Relaxed crystal structures

Ba2SiSe2S2 (P21/m), relaxed in r2SCAN+rVV10:
{"group": "P2_1/m", "cell": {"a": 6.858, "b": 6.807, "c": 8.996, "beta": 108.92}, "sites": [["Ba", "2e", 0.2083, 0.25, 0.042], ["Ba", "2e", 0.2742, 0.25, 0.5721], ["Si", "2e", 0.801, 0.25, 0.2126], ["Se", "2e", 0.5941, 0.25, 0.3659], ["Se", "2e", 0.6425, 0.25, 0.9467], ["S", "4f", 0.0033, 0.5023, 0.7307]]}

BaLaSiN3 (Cmce), relaxed in r2SCAN+rVV10:
{"group": "Cmce", "cell": {"a": 5.56, "b": 11.189, "c": 12.119}, "sites": [["Ba", "8f", 0, 0.4583, 0.1459], ["La", "8f", 0, 0.15, 0.0758], ["Si", "8f", 0, 0.7702, 0.1661], ["N", "8f", 0, 0.9214, 0.1234], ["N", "8f", 0, 0.6779, 0.0509], ["N", "8e", 0.25, 0.7365, 0.25]]}

Li4Ba3Si2N6 (C2/m), relaxed in r2SCAN+rVV10:
{"group": "C2/m", "cell": {"a": 6.544, "b": 9.537, "c": 6.382, "beta": 90.7}, "sites": [["Ba", "4g", 0, 0.3099, 0], ["Ba", "2d", 0.5, 0, 0.5], ["Li", "8j", 0.139, 0.174, 0.6181], ["Si", "4i", 0.1009, 0, 0.1762], ["N", "4i", 0.1674, 0, 0.8888], ["N", "8j", 0.1822, 0.1517, 0.3028]]}

Li8Ba3Sr3Si4N12 (P2), relaxed in r2SCAN+rVV10:
{"group": "P2", "cell": {"a": 6.339, "b": 9.515, "c": 6.284, "beta": 89.12}, "sites": [["Ba", "1a", 0, 0.314, 0], ["Sr", "1a", 0, 0.6966, 0], ["Sr", "1c", 0.5, 0.8102, 0], ["Sr", "1c", 0.5, 0.1976, 0], ["Ba", "1d", 0.5, -0.0017, 0.5], ["Ba", "1b", 0, 0.5056, 0.5], ["Li", "2e", 0.1414, 0.1767, 0.6208], ["Li", "2e", 0.137, 0.8289, 0.6214], ["Li", "2e", 0.6398, 0.6794, 0.6222], ["Li", "2e", 0.6356, 0.3287, 0.6178], ["Si", "2e", 0.1057, 0.003, 0.1705], ["Si", "2e", 0.6023, 0.5073, 0.172], ["N", "2e", 0.1766, 0.0069, 0.8827], ["N", "2e", 0.6758, 0.5096, 0.883], ["N", "2e", 0.1922, 0.1533, 0.299], ["N", "2e", 0.1844, 0.848, 0.289], ["N", "2e", 0.6879, 0.6604, 0.293], ["N", "2e", 0.6796, 0.3535, 0.2962]]}

Li8Ba3Ca3Si4N12 (P2), relaxed in r2SCAN+rVV10:
{"group": "P2", "cell": {"a": 6.209, "b": 9.493, "c": 6.176, "beta": 88.04}, "sites": [["Ba", "1a", 0, 0.314, 0], ["Ca", "1a", 0, 0.6988, 0], ["Ca", "1c", 0.5, 0.8044, 0], ["Ca", "1c", 0.5, 0.1962, 0], ["Ba", "1d", 0.5, -0.0093, 0.5], ["Ba", "1b", 0, 0.5105, 0.5], ["Li", "2e", 0.1456, 0.1761, 0.6226], ["Li", "2e", 0.1344, 0.8312, 0.6289], ["Li", "2e", 0.6406, 0.6807, 0.6278], ["Li", "2e", 0.6337, 0.3285, 0.6203], ["Si", "2e", 0.1122, 0.0037, 0.1636], ["Si", "2e", 0.604, 0.5108, 0.1679], ["N", "2e", 0.1802, 0.0127, 0.8738], ["N", "2e", 0.6811, 0.5152, 0.8769], ["N", "2e", 0.2051, 0.152, 0.2944], ["N", "2e", 0.1862, 0.8442, 0.272], ["N", "2e", 0.6914, 0.6668, 0.2831], ["N", "2e", 0.6781, 0.3559, 0.2911]]}

LiBaMgSiN3 (C2/m), relaxed in r2SCAN+rVV10:
{"group": "C2/m", "cell": {"a": 5.939, "b": 10.113, "c": 6.239, "beta": 99.27}, "sites": [["Ba", "4g", 0, 0.3103, 0], ["Mg", "4h", 0, 0.2452, 0.5], ["Li", "4i", 0.2767, 0, 0.5819], ["Si", "4i", 0.1225, 0, 0.1868], ["N", "4i", 0.1775, 0, 0.9052], ["N", "8j", 0.2252, 0.1401, 0.3323]]}

Li8Ba3Ca3Si4N12 (C2), relaxed in r2SCAN+rVV10:
{"group": "C2", "cell": {"a": 6.2, "b": 9.49, "c": 12.368, "beta": 88.08}, "sites": [["Ca", "2a", 0, 0.305, 0], ["Ca", "2a", 0, 0.7004, 0], ["Ba", "2b", 0, 0.3172, 0.5], ["Ca", "2b", 0, 0.6977, 0.5], ["Ba", "4c", 0.5055, 0.0006, 0.2472], ["Li", "4c", 0.1516, 0.1818, 0.3084], ["Li", "4c", 0.1416, 0.8226, 0.3037], ["Li", "4c", 0.1321, 0.1754, 0.8175], ["Li", "4c", 0.1284, 0.8331, 0.8174], ["Si", "4c", 0.1166, 0.0052, 0.0788], ["Si", "4c", 0.0976, 0.0088, 0.5874], ["N", "4c", 0.1774, 0.0073, 0.9343], ["N", "4c", 0.1844, 0.0203, 0.4421], ["N", "4c", 0.2016, 0.1606, 0.1378], ["N", "4c", 0.1999, 0.8482, 0.1344], ["N", "4c", 0.1912, 0.1573, 0.6524], ["N", "4c", 0.164, 0.8505, 0.6468]]}

BaY2SiO3N2 (I4cm), relaxed in r2SCAN+rVV10:
{"group": "I4cm", "cell": {"a": 6.638, "c": 10.759}, "sites": [["Ba", "4a", 0, 0, 0.25], ["O", "4a", 0, 0, -0.0059], ["Si", "4b", 0.5, 0, 0.2457], ["Y", "8c", 0.1794, 0.6794, 0.0066], ["N", "8c", 0.1382, 0.6382, 0.6424], ["O", "8c", 0.1292, 0.6292, 0.3567]]}

BaLa2SiO3N2 (P4/mbm), relaxed in r2SCAN+rVV10:
{"group": "P4/mbm", "cell": {"a": 7.022, "c": 10.846}, "sites": [["Ba", "4e", 0, 0, 0.2433], ["O", "2a", 0, 0, 0], ["O", "2b", 0, 0, 0.5], ["Si", "4f", 0, 0.5, 0.2499], ["La", "4g", 0.1807, 0.6807, 0], ["La", "4h", 0.3176, 0.8176, 0.5], ["N", "8k", 0.3607, 0.8607, 0.1603], ["O", "8k", 0.1234, 0.6234, 0.3641]]}

Li8Ba3Ca3Si4N12 (C2/m), relaxed in r2SCAN+rVV10:
{"group": "C2/m", "cell": {"a": 6.189, "b": 9.48, "c": 24.783, "beta": 87.95}, "sites": [["Ba", "4g", 0, 0.3083, 0], ["Ca", "8j", -0.0181, 0.3036, 0.2546], ["Ca", "4h", 0, 0.3025, 0.5], ["Ba", "4i", 0.4918, 0, 0.1284], ["Ba", "4i", 0.4922, 0, 0.3775], ["Li", "8j", 0.1204, 0.1671, 0.1649], ["Li", "8j", 0.8479, 0.1876, 0.1041], ["Li", "8j", 0.1313, 0.1737, 0.4083], ["Li", "8j", 0.8526, 0.1738, 0.3465], ["Si", "4i", 0.086, 0, 0.0476], ["Si", "4i", 0.0993, 0, 0.2945], ["Si", "4i", 0.8682, 0, 0.2157], ["Si", "4i", 0.1148, 0, 0.5395], ["N", "4i", 0.1847, 0, 0.9739], ["N", "4i", 0.1635, 0, 0.2223], ["N", "4i", 0.806, 0, 0.2875], ["N", "4i", 0.1787, 0, 0.4675], ["N", "8j", 0.1625, 0.1513, 0.0814], ["N", "8j", 0.1825, 0.1564, 0.3231], ["N", "8j", 0.7847, 0.1563, 0.187], ["N", "8j", 0.1984, 0.1563, 0.5682]]}

Li8Ba3Ca3Si4N12 (C2/m), relaxed in r2SCAN+rVV10:
{"group": "C2/m", "cell": {"a": 6.126, "b": 10.207, "c": 11.923, "beta": 91.9}, "sites": [["Ca", "2a", 0, 0, 0], ["Ca", "4g", 0, 0.3229, 0], ["Ba", "2c", 0, 0, 0.5], ["Ba", "4h", 0, 0.3198, 0.5], ["Si", "4i", 0.6632, 0, 0.2933], ["Si", "4i", 0.3247, 0, 0.1737], ["Li", "8j", 0.6595, 0.3259, 0.2882], ["Li", "8j", 0.3343, 0.3274, 0.1788], ["N", "4i", 0.3688, 0, 0.3243], ["N", "4i", 0.6177, 0, 0.1434], ["N", "8j", 0.7934, 0.1428, 0.343], ["N", "8j", 0.1955, 0.144, 0.1229]]}
